Relaxed structures from a DFT study of Ti(CH3NCH2)(N(CH3)2)3 adsorbed on Al-terminated γ-TiAl(110)

They can include metastable forms and reference structures, such as a clean host or a free molecule. Learned potentials proposed many of the starting structures, and made any amorphous part.

A slab (Al64C8H23N4Ti49), relaxed in rev-vdW-DF2 with the first 64 atoms held:
148
Lattice="13.8647 0 0 -4.3372 13.1689 0 0 0 27.5" pbc="T T F"
Al 5.795 0.823 6
Al 12.727 0.823 6
Al 3.519 2.469 6
Al 10.452 2.469 6
Al 1.244 4.115 6
Al 8.177 4.115 6
Al -1.031 5.761 6
Al 5.901 5.761 6
Al 3.626 7.407 6
Al 10.559 7.407 6
Al 1.351 9.054 6
Al 8.283 9.054 6
Al -0.924 10.7 6
Al 6.008 10.7 6
Al -3.2 12.346 6
Al 3.733 12.346 6
Ti 3.466 0 7.404
Ti 10.399 0 7.404
Ti 1.191 1.646 7.404
Ti 8.123 1.646 7.404
Ti -1.084 3.292 7.404
Ti 5.848 3.292 7.404
Ti 3.573 4.938 7.404
Ti 10.505 4.938 7.404
Ti 1.298 6.584 7.404
Ti 8.23 6.584 7.404
Ti -0.978 8.23 7.404
Ti 5.955 8.23 7.404
Ti -3.253 9.877 7.404
Ti 3.679 9.877 7.404
Ti 1.404 11.523 7.404
Ti 8.337 11.523 7.404
Al 5.795 0.823 8.808
Al 12.727 0.823 8.808
Al 3.519 2.469 8.808
Al 10.452 2.469 8.808
Al 1.244 4.115 8.808
Al 8.177 4.115 8.808
Al -1.031 5.761 8.808
Al 5.901 5.761 8.808
Al 3.626 7.407 8.808
Al 10.559 7.407 8.808
Al 1.351 9.054 8.808
Al 8.283 9.054 8.808
Al -0.924 10.7 8.808
Al 6.008 10.7 8.808
Al -3.2 12.346 8.808
Al 3.733 12.346 8.808
Ti 3.466 0 10.212
Ti 10.399 0 10.212
Ti 1.191 1.646 10.212
Ti 8.123 1.646 10.212
Ti -1.084 3.292 10.212
Ti 5.848 3.292 10.212
Ti 3.573 4.938 10.212
Ti 10.505 4.938 10.212
Ti 1.298 6.584 10.212
Ti 8.23 6.584 10.212
Ti -0.978 8.23 10.212
Ti 5.955 8.23 10.212
Ti -3.253 9.877 10.212
Ti 3.679 9.877 10.212
Ti 1.404 11.523 10.212
Ti 8.337 11.523 10.212
Al 12.737 0.813 11.628
Al 3.534 2.466 11.618
Al 10.466 2.462 11.622
Al 1.246 4.13 11.618
Al 8.183 4.113 11.618
Al -1.034 5.758 11.622
Al 5.907 5.76 11.613
Al 3.618 7.419 11.603
Al 10.548 7.387 11.62
Al 8.272 9.041 11.622
Al 1.329 9.082 11.647
Al 6.001 10.694 11.621
Al -3.168 12.346 11.645
Al 3.725 12.338 11.632
Al 5.792 0.818 11.655
Al -0.929 10.732 11.665
Ti 1.213 1.686 12.998
Ti 8.159 1.664 13.024
Ti -1.068 3.292 13.04
Ti 5.876 3.299 13.037
Ti 10.507 4.916 13.044
Ti 3.58 4.976 12.988
Ti 1.277 6.619 13.03
Ti 8.22 6.563 13.04
Ti 5.933 8.217 13.029
Ti 10.579 9.796 13.042
Ti 8.326 11.482 13.046
Ti 6.074 13.155 13.044
Ti -1.027 8.198 13.05
Ti 3.645 9.863 13.05
Ti 1.417 11.55 13.146
Ti 3.491 0.035 13.222
Al 12.755 0.817 14.337
Al 3.53 2.605 14.29
Al 1.254 4.146 14.337
Al 3.62 7.394 14.309
Al 6.003 10.686 14.325
Al -3.268 12.282 14.332
Al 3.757 12.345 14.333
Al 10.477 2.452 14.361
Al 8.178 4.093 14.372
Al -1.023 5.759 14.363
Al 5.894 5.753 14.351
Al 10.54 7.369 14.373
Al 8.256 9.019 14.358
Al 1.33 9.038 14.522
Al -0.949 10.587 14.475
Al 5.857 0.898 14.572
H 3.464 0.332 15.23
C -1.556 12.643 15.533
Ti 1.359 11.526 16.098
N -0.812 11.56 16.218
H -2.22 13.16 16.256
N 5.803 0.677 16.515
H 7.945 0.753 16.53
H -0.901 8.787 16.539
N 1.201 9.175 16.468
H 3.311 9.002 16.718
H 0.122 7.376 16.843
H 4.769 11.098 16.764
H 3.748 1.042 17.007
H 7.139 2.262 17.009
H 2.389 7.502 17.036
C 0.034 8.468 17.018
C 7.083 1.158 17.078
C 2.38 8.606 17.144
C 4.757 1.322 17.324
H 4.836 2.427 17.27
H -2.517 10.822 17.28
N 2.793 11.432 17.381
C -1.502 11.221 17.475
C 4.192 11.277 17.684
H -0.946 10.471 18.044
H 7.183 0.886 18.143
H -0.044 8.621 18.112
H -1.609 12.124 18.104
H 2.371 8.821 18.229
H 4.606 12.183 18.174
H 0.918 11.732 18.337
H 4.864 1.042 18.39
H 4.371 10.424 18.371
C 1.987 11.548 18.581
H 2.016 10.629 19.199
H 2.299 12.397 19.22

A slab (Al64C8H23N4Ti49), relaxed in rev-vdW-DF2 with the first 64 atoms held:
148
Lattice="13.8647 0 0 -4.3372 13.1689 0 0 0 27.5" pbc="T T F"
Al 5.795 0.823 6
Al 12.727 0.823 6
Al 3.519 2.469 6
Al 10.452 2.469 6
Al 1.244 4.115 6
Al 8.177 4.115 6
Al -1.031 5.761 6
Al 5.901 5.761 6
Al 3.626 7.407 6
Al 10.559 7.407 6
Al 1.351 9.054 6
Al 8.283 9.054 6
Al -0.924 10.7 6
Al 6.008 10.7 6
Al -3.2 12.346 6
Al 3.733 12.346 6
Ti 3.466 0 7.404
Ti 10.399 0 7.404
Ti 1.191 1.646 7.404
Ti 8.123 1.646 7.404
Ti -1.084 3.292 7.404
Ti 5.848 3.292 7.404
Ti 3.573 4.938 7.404
Ti 10.505 4.938 7.404
Ti 1.298 6.584 7.404
Ti 8.23 6.584 7.404
Ti -0.978 8.23 7.404
Ti 5.955 8.23 7.404
Ti -3.253 9.877 7.404
Ti 3.679 9.877 7.404
Ti 1.404 11.523 7.404
Ti 8.337 11.523 7.404
Al 5.795 0.823 8.808
Al 12.727 0.823 8.808
Al 3.519 2.469 8.808
Al 10.452 2.469 8.808
Al 1.244 4.115 8.808
Al 8.177 4.115 8.808
Al -1.031 5.761 8.808
Al 5.901 5.761 8.808
Al 3.626 7.407 8.808
Al 10.559 7.407 8.808
Al 1.351 9.054 8.808
Al 8.283 9.054 8.808
Al -0.924 10.7 8.808
Al 6.008 10.7 8.808
Al -3.2 12.346 8.808
Al 3.733 12.346 8.808
Ti 3.466 0 10.212
Ti 10.399 0 10.212
Ti 1.191 1.646 10.212
Ti 8.123 1.646 10.212
Ti -1.084 3.292 10.212
Ti 5.848 3.292 10.212
Ti 3.573 4.938 10.212
Ti 10.505 4.938 10.212
Ti 1.298 6.584 10.212
Ti 8.23 6.584 10.212
Ti -0.978 8.23 10.212
Ti 5.955 8.23 10.212
Ti -3.253 9.877 10.212
Ti 3.679 9.877 10.212
Ti 1.404 11.523 10.212
Ti 8.337 11.523 10.212
Al 5.808 0.84 11.635
Al 12.745 0.816 11.63
Al 3.532 2.484 11.607
Al 10.461 2.456 11.607
Al 1.237 4.125 11.617
Al 8.172 4.095 11.626
Al 5.897 5.749 11.624
Al -1.055 5.766 11.632
Al 3.613 7.423 11.616
Al 10.538 7.395 11.647
Al 1.339 9.079 11.636
Al -0.917 10.72 11.648
Al 6.017 10.673 11.635
Al 3.74 12.342 11.622
Al -3.183 12.35 11.642
Al 8.277 9.025 11.651
Ti 8.137 1.622 13.035
Ti 1.229 1.672 13.048
Ti -1.076 3.301 13.032
Ti 3.566 4.978 12.975
Ti 1.256 6.609 13.024
Ti 3.677 9.882 13.042
Ti 6.089 13.133 13.021
Ti 3.52 0.062 13.076
Ti 5.879 3.299 13.066
Ti 10.451 4.89 13.068
Ti 8.166 6.491 13.104
Ti 5.93 8.153 13.085
Ti -1.006 8.252 13.065
Ti -3.25 9.874 13.077
Ti 8.36 11.495 13.057
Ti 1.431 11.597 13.091
Al 12.755 0.816 14.346
Al 10.493 2.419 14.287
Al 3.547 2.564 14.301
Al 1.247 4.147 14.335
Al 3.574 7.414 14.335
Al 3.777 12.342 14.339
Al -1.064 5.763 14.354
Al 10.524 7.375 14.365
Al 8.267 9 14.377
Al 1.335 9.084 14.359
Al -0.904 10.747 14.383
Al 6.02 10.665 14.355
Al -3.172 12.364 14.365
Al 8.163 4.008 14.599
Al 5.819 5.671 14.609
Al 5.872 0.973 14.668
H 3.697 4.436 16.22
N 5.615 5.365 16.532
H 8.355 6.051 16.527
H 8.826 1.898 16.578
N 8.229 3.938 16.634
N 5.747 1.165 16.654
H -0.257 12.989 16.726
H 3.634 1.539 16.786
H 10.149 3.041 16.888
H 9.875 5.247 16.946
H 7.7 0.356 16.992
Ti 6.213 3.332 16.99
C 4.508 4.551 16.954
C 4.385 0.808 17.124
C 9.082 2.828 17.105
C 8.781 5.223 17.107
H 6.707 7.119 17.055
H 2.031 12.379 17.253
C 6.676 0.266 17.379
C 5.86 6.52 17.414
H 4.971 7.178 17.423
H 4.115 4.828 17.943
H 4.353 0.755 18.225
H 9.001 2.654 18.191
H 8.58 5.402 18.176
H 6.063 6.196 18.449
H 6.689 0.499 18.459
H 4.251 2.74 18.916
N 6.303 3.304 18.918
H 8.254 3.953 19.442
C 5.065 2.966 19.613
C 7.309 3.654 19.901
H 4.733 3.813 20.247
H 5.21 2.091 20.278
H 6.961 4.495 20.535
H 7.513 2.803 20.581

A slab (Al64C8H23N4Ti49), relaxed in rev-vdW-DF2 with the first 64 atoms held:
148
Lattice="13.8647 0 0 -4.3372 13.1689 0 0 0 27.5" pbc="T T F"
Al 5.795 0.823 6
Al 12.727 0.823 6
Al 3.519 2.469 6
Al 10.452 2.469 6
Al 1.244 4.115 6
Al 8.177 4.115 6
Al -1.031 5.761 6
Al 5.901 5.761 6
Al 3.626 7.407 6
Al 10.559 7.407 6
Al 1.351 9.054 6
Al 8.283 9.054 6
Al -0.924 10.7 6
Al 6.008 10.7 6
Al -3.2 12.346 6
Al 3.733 12.346 6
Ti 3.466 0 7.404
Ti 10.399 0 7.404
Ti 1.191 1.646 7.404
Ti 8.123 1.646 7.404
Ti -1.084 3.292 7.404
Ti 5.848 3.292 7.404
Ti 3.573 4.938 7.404
Ti 10.505 4.938 7.404
Ti 1.298 6.584 7.404
Ti 8.23 6.584 7.404
Ti -0.978 8.23 7.404
Ti 5.955 8.23 7.404
Ti -3.253 9.877 7.404
Ti 3.679 9.877 7.404
Ti 1.404 11.523 7.404
Ti 8.337 11.523 7.404
Al 5.795 0.823 8.808
Al 12.727 0.823 8.808
Al 3.519 2.469 8.808
Al 10.452 2.469 8.808
Al 1.244 4.115 8.808
Al 8.177 4.115 8.808
Al -1.031 5.761 8.808
Al 5.901 5.761 8.808
Al 3.626 7.407 8.808
Al 10.559 7.407 8.808
Al 1.351 9.054 8.808
Al 8.283 9.054 8.808
Al -0.924 10.7 8.808
Al 6.008 10.7 8.808
Al -3.2 12.346 8.808
Al 3.733 12.346 8.808
Ti 3.466 0 10.212
Ti 10.399 0 10.212
Ti 1.191 1.646 10.212
Ti 8.123 1.646 10.212
Ti -1.084 3.292 10.212
Ti 5.848 3.292 10.212
Ti 3.573 4.938 10.212
Ti 10.505 4.938 10.212
Ti 1.298 6.584 10.212
Ti 8.23 6.584 10.212
Ti -0.978 8.23 10.212
Ti 5.955 8.23 10.212
Ti -3.253 9.877 10.212
Ti 3.679 9.877 10.212
Ti 1.404 11.523 10.212
Ti 8.337 11.523 10.212
Al 5.81 0.8 11.635
Al 12.728 0.848 11.64
Al 3.535 2.455 11.604
Al 10.467 2.486 11.649
Al 1.25 4.128 11.629
Al 8.2 4.114 11.635
Al -1.016 5.778 11.631
Al 5.908 5.753 11.625
Al 3.614 7.386 11.627
Al 10.549 7.42 11.608
Al 1.344 9.025 11.638
Al 8.264 9.063 11.627
Al -0.933 10.699 11.606
Al 5.99 10.7 11.644
Al 3.729 12.327 11.65
Al -3.211 12.365 11.626
Ti 1.211 1.697 13.049
Ti 5.888 3.27 13.032
Ti 3.582 4.89 13.015
Ti 8.233 6.587 13.034
Ti -0.995 8.243 13.001
Ti 10.579 9.906 13.014
Ti -0.868 13.151 13.02
Ti 10.401 0.022 13.083
Ti 8.15 1.631 13.071
Ti -1.046 3.365 13.08
Ti 10.565 4.996 13.078
Ti 1.286 6.55 13.115
Ti 5.927 8.216 13.05
Ti 3.629 9.813 13.087
Ti 1.376 11.442 13.077
Ti 8.314 11.557 13.056
Al 3.569 2.425 14.295
Al 5.911 5.735 14.341
Al 3.62 7.329 14.335
Al 10.533 7.464 14.31
Al 8.257 9.07 14.349
Al -0.976 10.706 14.305
Al -3.208 12.377 14.345
Al 5.807 0.783 14.352
Al 12.753 0.881 14.375
Al 10.49 2.519 14.384
Al 8.211 4.123 14.358
Al 5.981 10.692 14.37
Al 3.709 12.3 14.382
Al 1.295 4.137 14.584
Al -0.978 5.89 14.632
Al 1.248 8.921 14.626
N 1.405 4.221 16.534
H 3.527 4.397 16.602
N 1.1 8.742 16.565
H -2.056 6.898 16.657
H -1.033 8.788 16.661
H 2.91 2.735 16.828
H -0.603 3.536 16.753
C -1.301 6.086 16.756
Ti 1.074 6.455 16.786
H 3.167 9.219 16.797
H 12.005 5.137 16.887
H 3.933 7.149 16.889
H -0.239 10.356 16.974
H 0.635 2.311 17.079
C 2.717 3.808 17.054
C -0.159 9.258 17.132
H 2.055 10.557 17.14
C 0.388 3.383 17.199
C 2.195 9.464 17.245
N -0.428 6.361 17.862
C 3.78 6.833 17.935
H 4.448 5.965 18.109
H 2.762 3.915 18.151
N 2.394 6.489 18.198
H -0.199 9.083 18.222
H 0.336 3.609 18.28
H 2.218 9.214 18.32
H 4.129 7.66 18.585
H -1.865 7.342 19.032
C -1.049 6.602 19.14
H -1.5 5.674 19.541
C 2.244 6.073 19.581
H 1.277 5.587 19.749
H 3.037 5.354 19.866
H -0.325 6.988 19.869
H 2.334 6.934 20.274

A slab (Al64C8H23N4Ti49), relaxed in rev-vdW-DF2 with the first 64 atoms held:
148
Lattice="13.8647 0 0 -4.3372 13.1689 0 0 0 27.5" pbc="T T F"
Al 5.795 0.823 6
Al 12.727 0.823 6
Al 3.519 2.469 6
Al 10.452 2.469 6
Al 1.244 4.115 6
Al 8.177 4.115 6
Al -1.031 5.761 6
Al 5.901 5.761 6
Al 3.626 7.407 6
Al 10.559 7.407 6
Al 1.351 9.054 6
Al 8.283 9.054 6
Al -0.924 10.7 6
Al 6.008 10.7 6
Al -3.2 12.346 6
Al 3.733 12.346 6
Ti 3.466 0 7.404
Ti 10.399 0 7.404
Ti 1.191 1.646 7.404
Ti 8.123 1.646 7.404
Ti -1.084 3.292 7.404
Ti 5.848 3.292 7.404
Ti 3.573 4.938 7.404
Ti 10.505 4.938 7.404
Ti 1.298 6.584 7.404
Ti 8.23 6.584 7.404
Ti -0.978 8.23 7.404
Ti 5.955 8.23 7.404
Ti -3.253 9.877 7.404
Ti 3.679 9.877 7.404
Ti 1.404 11.523 7.404
Ti 8.337 11.523 7.404
Al 5.795 0.823 8.808
Al 12.727 0.823 8.808
Al 3.519 2.469 8.808
Al 10.452 2.469 8.808
Al 1.244 4.115 8.808
Al 8.177 4.115 8.808
Al -1.031 5.761 8.808
Al 5.901 5.761 8.808
Al 3.626 7.407 8.808
Al 10.559 7.407 8.808
Al 1.351 9.054 8.808
Al 8.283 9.054 8.808
Al -0.924 10.7 8.808
Al 6.008 10.7 8.808
Al -3.2 12.346 8.808
Al 3.733 12.346 8.808
Ti 3.466 0 10.212
Ti 10.399 0 10.212
Ti 1.191 1.646 10.212
Ti 8.123 1.646 10.212
Ti -1.084 3.292 10.212
Ti 5.848 3.292 10.212
Ti 3.573 4.938 10.212
Ti 10.505 4.938 10.212
Ti 1.298 6.584 10.212
Ti 8.23 6.584 10.212
Ti -0.978 8.23 10.212
Ti 5.955 8.23 10.212
Ti -3.253 9.877 10.212
Ti 3.679 9.877 10.212
Ti 1.404 11.523 10.212
Ti 8.337 11.523 10.212
Al 5.769 0.823 11.635
Al 12.726 0.812 11.61
Al 3.511 2.455 11.643
Al 10.443 2.462 11.639
Al 1.252 4.103 11.629
Al 8.169 4.129 11.625
Al -1.027 5.753 11.622
Al 5.897 5.781 11.637
Al 3.636 7.419 11.646
Al 10.563 7.403 11.617
Al 1.369 9.051 11.638
Al 8.29 9.067 11.607
Al -0.914 10.695 11.617
Al 6.013 10.706 11.627
Al -3.212 12.339 11.633
Al 3.723 12.347 11.615
Ti 8.09 1.666 13.007
Ti -1.073 3.283 13.011
Ti 5.833 3.317 13.049
Ti 10.497 4.939 13.042
Ti 8.231 6.617 13.036
Ti -0.96 8.204 13.029
Ti -3.228 9.883 12.987
Ti 1.402 11.525 13.041
Ti 6.033 13.127 13
Ti 1.183 1.598 13.072
Ti 3.574 4.936 13.064
Ti 1.307 6.559 13.056
Ti 5.979 8.295 13.082
Ti 3.725 9.913 13.091
Ti 8.321 11.546 13.086
Ti -0.932 13.116 13.1
Al 5.776 0.834 14.35
Al 8.162 4.142 14.343
Al 10.571 7.411 14.331
Al 8.341 9.082 14.292
Al -0.9 10.656 14.333
Al 3.722 12.393 14.322
Al 12.751 0.859 14.398
Al 3.506 2.446 14.375
Al 1.243 4.084 14.356
Al -1.037 5.732 14.354
Al 5.904 5.791 14.365
Al 3.648 7.431 14.382
Al 1.371 9.043 14.357
Al 10.419 2.529 14.486
Al 6.094 10.783 14.636
Al -3.312 12.216 14.63
H 10.125 0.656 16.203
C 10.789 1.532 16.265
N 12.208 1.094 16.362
H 10.019 9.758 16.517
H 12.74 3.124 16.595
N 6.435 10.903 16.607
N -3.602 11.876 16.615
H -2.174 10.295 16.712
Ti 8.129 12.284 16.677
H 0.213 1.995 16.846
H 7.833 9.291 16.816
H 1.515 0.657 16.988
C 13.007 2.142 17.024
H 6.132 8.819 16.98
C -3.218 10.51 17.016
H 4.866 12.304 16.988
H 10.509 2.118 17.16
C 6.857 9.621 17.212
H 4.437 10.603 17.282
C 5.249 11.348 17.371
H -1.714 12.502 17.363
C -2.774 12.814 17.408
H 12.813 2.162 18.108
H -3.27 10.379 18.108
H 6.939 9.714 18.307
H 5.497 11.474 18.439
H -3.092 12.843 18.464
N 8.012 12.395 18.623
H 11.089 0.931 18.711
H 8.979 10.549 19.047
C 11.612 0.231 19.371
C 8.543 11.415 19.557
H 12.284 0.811 20.038
H 6.514 12.925 20.023
H 7.746 11.036 20.228
H 9.324 11.858 20.208
